Relaxed structures from a DFT study of cyclo[CH(SiI3)CHCHCHCH] adsorbed on Ni/Si-terminated NiSi(010) (axes b < a < c)

They can include metastable forms and reference structures, such as a clean host or a free molecule. Learned potentials proposed many of the starting structures, and made any amorphous part.

A slab (C5H5I3Ni40Si41), relaxed in rev-vdW-DF2 with the first 32 atoms held:
94
Lattice="11.2008 0 0 -5.6004 10.3126 0 0 0 25" pbc="T T F"
Ni 1.742 0.04 6
Ni 7.342 0.04 6
Si -0.473 0.931 6
Si 5.128 0.931 6
Ni 1.058 2.618 6
Ni 6.659 2.618 6
Si 3.273 3.509 6
Si 8.873 3.509 6
Ni 1.742 5.196 6
Ni 7.343 5.196 6
Si -0.473 6.087 6
Si 5.128 6.087 6
Ni 1.058 7.774 6
Ni 6.659 7.774 6
Si -2.328 8.666 6
Si 3.273 8.666 6
Si 2.328 1.647 7.682
Si 7.928 1.647 7.682
Ni -1.058 2.538 7.682
Ni 4.542 2.538 7.682
Si 0.473 4.225 7.682
Si 6.073 4.225 7.682
Ni -1.742 5.117 7.682
Ni 3.858 5.117 7.682
Si -3.273 6.803 7.682
Si 2.328 6.803 7.682
Ni -1.058 7.695 7.682
Ni 4.542 7.695 7.682
Si 0.473 9.382 7.682
Si 6.073 9.382 7.682
Ni -1.742 10.273 7.682
Ni 3.858 10.273 7.682
Si 5.152 0.927 9.325
Ni 1.043 2.62 9.324
Ni 6.648 2.629 9.336
Si 3.249 3.531 9.336
Si 8.837 3.525 9.32
Si -0.445 6.122 9.333
Ni 6.643 7.789 9.347
Si -2.351 8.665 9.34
Ni 1.73 0.037 9.371
Ni 7.363 0.029 9.372
Si -0.46 0.894 9.354
Ni 1.748 5.228 9.377
Ni 7.322 5.226 9.394
Si 5.116 6.105 9.359
Ni 1.083 7.798 9.376
Si 3.298 8.652 9.377
Ni -1.073 2.529 10.948
Ni -1.734 5.142 10.948
Si 7.954 1.637 11.005
Si 2.321 1.655 11.009
Ni 4.511 2.528 10.976
Si 0.435 4.196 10.98
Si 6.03 4.195 11.021
Ni 3.86 5.124 11.045
Ni -1.084 7.719 11.021
Si 0.444 9.378 11.038
Ni -1.738 10.296 10.971
Si -3.289 6.88 11.077
Si 2.335 6.857 11.125
Ni 4.535 7.655 11.108
Si 6.093 9.3 11.108
Ni 3.897 10.259 11.077
Ni 7.413 5.187 12.439
Ni 7.285 0.116 12.54
Ni 6.67 2.633 12.539
Ni 1.706 5.192 12.507
Si -0.385 6.047 12.545
Ni 1.748 0.115 12.567
Si -0.411 0.972 12.645
Ni 1.044 2.664 12.559
Si 3.18 3.466 12.628
Si 8.837 3.451 12.634
Si 5.135 0.938 12.677
Si 5.291 5.979 12.679
Ni 1.008 7.871 12.683
Si -2.362 8.722 12.665
Si 3.223 8.752 12.709
Ni 6.705 7.816 12.822
H 2.833 6.5 14.032
C 3.973 8.368 14.455
C 4.903 6.115 14.571
C 5.469 8.415 14.637
C 3.598 6.886 14.76
C 5.995 7.144 14.796
H 5.974 9.335 14.929
H 5.007 5.164 15.111
H 3.485 9.093 15.133
H 6.967 6.906 15.232
I 0.514 8.079 15.535
Si 2.536 6.748 16.306
I 1.889 4.411 16.687
I 3.508 7.787 18.307

A slab (C5H5I3Ni40Si41), relaxed in rev-vdW-DF2 with the first 32 atoms held:
94
Lattice="11.2008 0 0 -5.6004 10.3126 0 0 0 25" pbc="T T F"
Ni 1.742 0.04 6
Ni 7.342 0.04 6
Si -0.473 0.931 6
Si 5.128 0.931 6
Ni 1.058 2.618 6
Ni 6.659 2.618 6
Si 3.273 3.509 6
Si 8.873 3.509 6
Ni 1.742 5.196 6
Ni 7.343 5.196 6
Si -0.473 6.087 6
Si 5.128 6.087 6
Ni 1.058 7.774 6
Ni 6.659 7.774 6
Si -2.328 8.666 6
Si 3.273 8.666 6
Si 2.328 1.647 7.682
Si 7.928 1.647 7.682
Ni -1.058 2.538 7.682
Ni 4.542 2.538 7.682
Si 0.473 4.225 7.682
Si 6.073 4.225 7.682
Ni -1.742 5.117 7.682
Ni 3.858 5.117 7.682
Si -3.273 6.803 7.682
Si 2.328 6.803 7.682
Ni -1.058 7.695 7.682
Ni 4.542 7.695 7.682
Si 0.473 9.382 7.682
Si 6.073 9.382 7.682
Ni -1.742 10.273 7.682
Ni 3.858 10.273 7.682
Ni 1.769 0.05 9.345
Si -0.403 0.928 9.29
Ni 6.621 2.63 9.341
Si 8.809 3.53 9.287
Ni 1.774 5.192 9.346
Si -0.45 6.114 9.329
Si 5.147 6.086 9.349
Si -2.325 8.669 9.346
Si 3.236 8.661 9.32
Ni 7.318 0.062 9.376
Si 5.116 0.94 9.352
Ni 1.098 2.627 9.384
Si 3.298 3.475 9.384
Ni 7.323 5.212 9.381
Ni 1.054 7.794 9.362
Ni 6.671 7.805 9.41
Ni -1.084 2.557 10.846
Ni 3.86 10.303 10.87
Si 7.935 1.716 11.016
Si 0.426 4.26 10.977
Ni -1.726 5.13 10.953
Ni 3.893 5.096 11.039
Si -3.231 6.805 11.048
Si 2.378 6.791 11.012
Ni -1.076 7.719 11.045
Ni 4.547 7.72 10.974
Ni -1.71 10.26 11.033
Ni 4.503 2.465 11.148
Si 6.081 4.107 11.099
Si 0.478 9.379 11.07
Si 6.037 9.496 11.074
Si 2.24 1.477 11.161
Ni 7.485 0.089 12.491
Ni 0.874 2.656 12.503
Si 3.011 3.505 12.494
Ni 7.415 5.183 12.534
Ni 1.682 5.253 12.544
Ni 1.101 7.783 12.536
Ni 6.644 7.858 12.467
Si -0.429 6.083 12.648
Si 5.292 6.093 12.554
Si 3.236 8.622 12.627
Si 5.311 0.832 12.715
Si 10.493 0.982 12.675
Si 8.974 3.467 12.653
Si -2.454 8.756 12.651
Ni 6.778 2.629 12.752
Ni 1.449 0.122 12.927
H 3.53 2.285 14.126
C 4.496 0.293 14.401
C -1.934 9.29 14.425
C 3.524 1.413 14.847
C -3.332 9.722 14.819
C 2.17 0.79 14.922
H 5.356 0.195 15.087
H -1.498 8.508 15.063
H -4.08 9.012 15.175
H 1.312 1.316 15.343
I 6.31 3.342 15.336
Si 4.182 2.366 16.336
I 2.652 4.215 16.879
I 4.634 0.916 18.272

A slab (C5H5I3Ni40Si41), relaxed in rev-vdW-DF2 with the first 32 atoms held:
94
Lattice="11.2008 0 0 -5.6004 10.3126 0 0 0 25" pbc="T T F"
Ni 1.742 0.04 6
Ni 7.342 0.04 6
Si -0.473 0.931 6
Si 5.128 0.931 6
Ni 1.058 2.618 6
Ni 6.659 2.618 6
Si 3.273 3.509 6
Si 8.873 3.509 6
Ni 1.742 5.196 6
Ni 7.343 5.196 6
Si -0.473 6.087 6
Si 5.128 6.087 6
Ni 1.058 7.774 6
Ni 6.659 7.774 6
Si -2.328 8.666 6
Si 3.273 8.666 6
Si 2.328 1.647 7.682
Si 7.928 1.647 7.682
Ni -1.058 2.538 7.682
Ni 4.542 2.538 7.682
Si 0.473 4.225 7.682
Si 6.073 4.225 7.682
Ni -1.742 5.117 7.682
Ni 3.858 5.117 7.682
Si -3.273 6.803 7.682
Si 2.328 6.803 7.682
Ni -1.058 7.695 7.682
Ni 4.542 7.695 7.682
Si 0.473 9.382 7.682
Si 6.073 9.382 7.682
Ni -1.742 10.273 7.682
Ni 3.858 10.273 7.682
Ni 1.768 0.035 9.34
Si -0.446 0.935 9.332
Si 5.154 0.949 9.339
Si 3.251 3.518 9.339
Si 8.86 3.514 9.335
Ni 7.354 5.209 9.343
Si 5.169 6.091 9.322
Si 3.244 8.678 9.311
Ni 7.34 0.052 9.355
Ni 1.056 2.636 9.362
Ni 6.673 2.65 9.408
Ni 1.721 5.212 9.387
Si -0.481 6.101 9.351
Ni 1.034 7.785 9.356
Ni 6.68 7.782 9.367
Si -2.314 8.629 9.383
Ni 4.526 7.714 10.944
Si 2.374 1.643 11.004
Si 7.979 1.624 11.048
Ni -1.065 2.537 10.99
Ni 4.542 2.57 11.003
Ni -1.747 5.108 11.012
Ni 3.87 5.147 10.956
Si 2.354 6.843 11.005
Si 0.449 9.335 11.04
Si 6.061 9.389 10.998
Ni -1.718 10.273 10.989
Ni 3.88 10.255 10.987
Si 0.419 4.242 11.063
Si 6.068 4.312 11.083
Si -3.311 6.726 11.111
Ni -1.099 7.644 11.132
Ni 7.355 0.034 12.546
Ni 1.736 0.089 12.542
Ni 1.084 2.638 12.511
Ni 6.657 2.659 12.477
Ni 1.769 5.262 12.499
Ni 6.603 7.846 12.549
Si -0.382 0.909 12.603
Si 5.235 0.917 12.605
Si 3.187 3.516 12.609
Si 8.792 3.539 12.609
Ni 1.084 7.782 12.58
Si -2.435 8.703 12.619
Si 5.08 6.147 12.652
Si 3.236 8.611 12.687
Si -0.415 6.024 12.775
Ni 7.216 5.259 12.85
C -1.655 3.865 14.362
C -1.368 5.394 14.359
C -2.764 5.946 14.539
H -0.79 3.24 14.62
H -2.952 7.013 14.659
H 7.707 2.781 14.952
C 7.555 4.967 14.988
C 8.293 3.68 15.246
H -0.74 5.688 15.225
H 6.581 5.179 15.433
I 9.895 1.18 17.083
Si 8.627 3.298 17.078
I 6.442 2.984 18.175
I -1.305 5.058 18.243

A slab (C5H5I3Ni40Si41), relaxed in rev-vdW-DF2 with the first 32 atoms held:
94
Lattice="11.2008 0 0 -5.6004 10.3126 0 0 0 25" pbc="T T F"
Ni 1.742 0.04 6
Ni 7.342 0.04 6
Si -0.473 0.931 6
Si 5.128 0.931 6
Ni 1.058 2.618 6
Ni 6.659 2.618 6
Si 3.273 3.509 6
Si 8.873 3.509 6
Ni 1.742 5.196 6
Ni 7.343 5.196 6
Si -0.473 6.087 6
Si 5.128 6.087 6
Ni 1.058 7.774 6
Ni 6.659 7.774 6
Si -2.328 8.666 6
Si 3.273 8.666 6
Si 2.328 1.647 7.682
Si 7.928 1.647 7.682
Ni -1.058 2.538 7.682
Ni 4.542 2.538 7.682
Si 0.473 4.225 7.682
Si 6.073 4.225 7.682
Ni -1.742 5.117 7.682
Ni 3.858 5.117 7.682
Si -3.273 6.803 7.682
Si 2.328 6.803 7.682
Ni -1.058 7.695 7.682
Ni 4.542 7.695 7.682
Si 0.473 9.382 7.682
Si 6.073 9.382 7.682
Ni -1.742 10.273 7.682
Ni 3.858 10.273 7.682
Ni 1.774 0.034 9.346
Si 5.146 0.928 9.35
Si -0.45 0.957 9.329
Si 3.236 3.505 9.32
Si 8.874 3.513 9.345
Ni 7.369 5.206 9.346
Si 5.197 6.084 9.29
Ni 1.02 7.786 9.341
Si 3.209 8.685 9.288
Ni 7.323 0.055 9.381
Ni 1.053 2.637 9.362
Ni 6.671 2.648 9.41
Ni 1.718 5.218 9.376
Si -0.484 6.096 9.352
Ni 6.698 7.783 9.384
Si -2.303 8.63 9.384
Ni 4.516 7.712 10.847
Ni 3.859 5.147 10.871
Si 2.377 1.633 11.012
Si 7.971 1.647 11.048
Ni -1.076 2.562 11.042
Ni 4.546 2.563 10.974
Ni -1.71 5.103 11.033
Si 2.334 6.872 11.017
Si 6.027 9.414 10.978
Ni -1.708 10.25 11.039
Ni 3.875 10.285 10.954
Si 0.478 4.223 11.069
Si 6.037 4.339 11.073
Ni -1.099 7.62 11.149
Si 0.479 9.261 11.099
Si -3.362 6.631 11.163
Ni 7.413 0.025 12.534
Ni 1.682 0.095 12.544
Ni 1.1 2.626 12.535
Ni 6.643 2.699 12.465
Ni 1.883 5.245 12.492
Ni 6.474 7.81 12.504
Si -2.589 8.659 12.496
Si -0.429 0.925 12.647
Si 5.29 0.935 12.554
Si 3.235 3.465 12.626
Si 8.747 3.596 12.647
Si -0.291 5.986 12.716
Si 4.893 6.137 12.676
Si 3.371 8.621 12.654
Ni 1.175 7.784 12.753
Ni 7.048 5.273 12.928
H -2.085 7.43 14.129
C -1.932 4.124 14.422
C -1.108 5.442 14.402
C 7.87 4.548 14.818
C -2.084 6.557 14.85
C 7.766 5.928 14.927
H -1.492 3.34 15.056
H -0.247 5.346 15.088
H 7.124 3.834 15.169
I 0.698 8.495 15.336
H 6.906 6.449 15.351
Si -1.428 7.514 16.337
I -2.963 9.36 16.877
I -0.973 6.069 18.276
